Relaxed structures: Fm-3m CaO(100) on P-3m1 La2O3(0001)

6 cells of CaO(100) on 5 of La2O3(0001), with [01-1] along [1-100]; the film is strained by +0.3% and −3.5% in the plane and +1.0% along its normal. The learned potential PET-MAD placed the film on the substrate, for up to three pairs of terminations. DFT then relaxed up to 6 Å on each side of the interface, with the rest of the substrate held and the rest of the film rigid, and the same atoms of each slab alone.

The strained slab of Fm-3m CaO(100) alone (48 Ca and 48 O atoms), relaxed in r2SCAN+rVV10:
96
Lattice="0 6.7967 0 -9.8102 -3.3984 0 0 0 30.24" pbc="T T F"
Ca -9.771 -2.503 6.703
O -8.136 -0.804 6.727
O -4.866 -0.804 6.727
Ca -9.771 0.895 6.703
Ca -6.501 0.895 6.703
Ca -3.231 0.895 6.703
O -8.136 2.594 6.727
O -4.866 2.594 6.727
O -1.596 2.594 6.727
Ca -6.501 4.293 6.703
Ca -3.231 4.293 6.703
O -1.596 5.993 6.727
O -9.771 -2.503 9.075
Ca -8.136 -0.804 9.085
Ca -4.866 -0.804 9.085
O -9.771 0.895 9.075
O -6.501 0.895 9.075
O -3.231 0.895 9.075
Ca -8.136 2.595 9.085
Ca -4.866 2.595 9.085
Ca -1.596 2.595 9.085
O -6.501 4.294 9.075
O -3.231 4.294 9.075
Ca -1.596 5.993 9.085
Ca -9.771 -2.502 11.49
O -8.136 -0.803 11.49
O -4.866 -0.803 11.49
Ca -9.771 0.896 11.49
Ca -6.501 0.896 11.49
Ca -3.231 0.896 11.49
O -8.136 2.595 11.49
O -4.866 2.595 11.49
O -1.596 2.595 11.49
Ca -6.501 4.295 11.49
Ca -3.231 4.295 11.49
O -1.596 5.994 11.49
O -9.771 -2.502 13.91
Ca -8.136 -0.803 13.91
Ca -4.866 -0.803 13.91
O -9.771 0.896 13.91
O -6.501 0.896 13.91
O -3.231 0.896 13.91
Ca -8.136 2.595 13.91
Ca -4.866 2.595 13.91
Ca -1.596 2.595 13.91
O -6.501 4.295 13.91
O -3.231 4.295 13.91
Ca -1.596 5.994 13.91
Ca -9.771 -2.502 16.33
O -8.136 -0.803 16.33
O -4.866 -0.803 16.33
Ca -9.771 0.896 16.33
Ca -6.501 0.896 16.33
Ca -3.231 0.896 16.33
O -8.136 2.595 16.33
O -4.866 2.595 16.33
O -1.596 2.595 16.33
Ca -6.501 4.295 16.33
Ca -3.231 4.295 16.33
O -1.596 5.994 16.33
O -9.771 -2.502 18.751
Ca -8.136 -0.803 18.751
Ca -4.866 -0.803 18.751
O -9.771 0.896 18.751
O -6.501 0.896 18.751
O -3.231 0.896 18.751
Ca -8.136 2.595 18.751
Ca -4.866 2.595 18.751
Ca -1.596 2.595 18.751
O -6.501 4.295 18.751
O -3.231 4.295 18.751
Ca -1.596 5.994 18.751
O -8.136 -0.803 21.146
O -4.866 -0.803 21.146
O -8.136 2.595 21.146
O -4.866 2.595 21.146
O -1.596 2.595 21.146
O -1.596 5.993 21.146
Ca -9.77 -2.503 21.159
Ca -9.77 0.895 21.159
Ca -6.5 0.895 21.159
Ca -3.23 0.895 21.159
Ca -6.5 4.293 21.159
Ca -3.23 4.293 21.159
O -9.771 -2.505 23.511
Ca -8.135 -0.806 23.548
Ca -4.865 -0.806 23.548
O -9.771 0.893 23.511
O -6.501 0.893 23.511
O -3.231 0.893 23.511
Ca -8.135 2.592 23.548
Ca -4.865 2.592 23.548
Ca -1.595 2.592 23.548
O -6.501 4.291 23.511
O -3.231 4.291 23.511
Ca -1.595 5.99 23.548
